Monoclinic AlGa2PO7 from first principles

AlGa2PO7 was derived from Al3PO7 (R3m; itself a constructed crystal) by replacing 66.7% of the Al by Ga in an ordered pattern.

How was it computed?
Structure relaxed by r2SCAN in our DFT code. Also run on that structure: the hybrid HSE06 (VASP). Relaxed separately: PBEsol (our DFT code).

Computing times, on virtual CPUs of a shared AMD EPYC server
Method | k-points | One run
r2SCAN (our DFT code) | 6×6×6 | 80 s on 1 CPU
PBEsol (our DFT code) | 6×6×6 | 55 s on 1 CPU
r2SCAN+D4 (our DFT code) | 6×6×6 | 41 s on 1 CPU
HSE06 (VASP) | 3×3×3 | not given
HSE06+BSE (VASP) | 7×7×7 | not given
One run is the wall time to compute the 11-atom cell from scratch, at fixed geometry with those k-points, plus any analysis of its bands, orbitals and charges, which differs between methods. The time of a method with +BSE in its name includes its semilocal bands and screening, but not the run whose gap it borrows.

The formation energy's elemental references include orthorhombic P.

Where are the atoms?
The crystal is monoclinic (Cm). Its primitive cell in fractional coordinates:
a, b, c = 5.006, 5.056, 5.056 Å; α, β, γ = 103.34°, 101.38°, 101.38°
O 0.8214 0.8234 0.8234
O 0.9705 0.3507 0.9796
O 0.9705 0.9796 0.3507
O 0.3683 0.9818 0.9818
O 0.4166 0.7436 0.4249
O 0.4166 0.4249 0.7436
O 0.7335 0.4116 0.4116
Ga 0.131 0.7367 0.1215
Ga 0.131 0.1215 0.7367
Al 0.7454 0.1286 0.1286
P 0.5839 0.5865 0.5865

Al has 5 O at 1.79 to 2.07 Å; Ga has 5 O at 1.86 to 2.13 Å; P has 4 O at 1.51 to 1.58 Å.

What does the calculation predict?
Property | r2SCAN | HSE06 | PBEsol
Band gap (eV) | 4.80 | 6.02 | 3.95
Formation energy (eV/atom) | −2.489 | n/a | −2.324
Volume per atom (Å³) | 10.73 | n/a | 10.79
Mean static permittivity | 8.2 | n/a | 8.8
Bulk modulus (GPa) | n/a | n/a | 167
Harmonic-mean electron mass (m_e) | 0.399 | n/a | 0.382

In r2SCAN the gap is nearly direct; the valence edge is mainly O p; the conduction edge is mainly Ga s and O s. Excitons were added by the Bethe-Salpeter equation (HSE06+BSE, in VASP), on PBEsol bands moved rigidly to the gap of HSE06. The equation's k-mesh and limited bands can put its refractive index 5% off, or 10% near the absorption edge. HSE06's gap is often 1 to 3 eV too narrow in a wide-gap crystal, and about 1 eV in a thin film, which puts the excitons too low by as much, and an index up to 15% too high. In HSE06+BSE, the mean refractive index at 589 nm is 1.79.

What is known of its stability?
At 0 K, r2SCAN finds no imaginary vibration at the zone centre.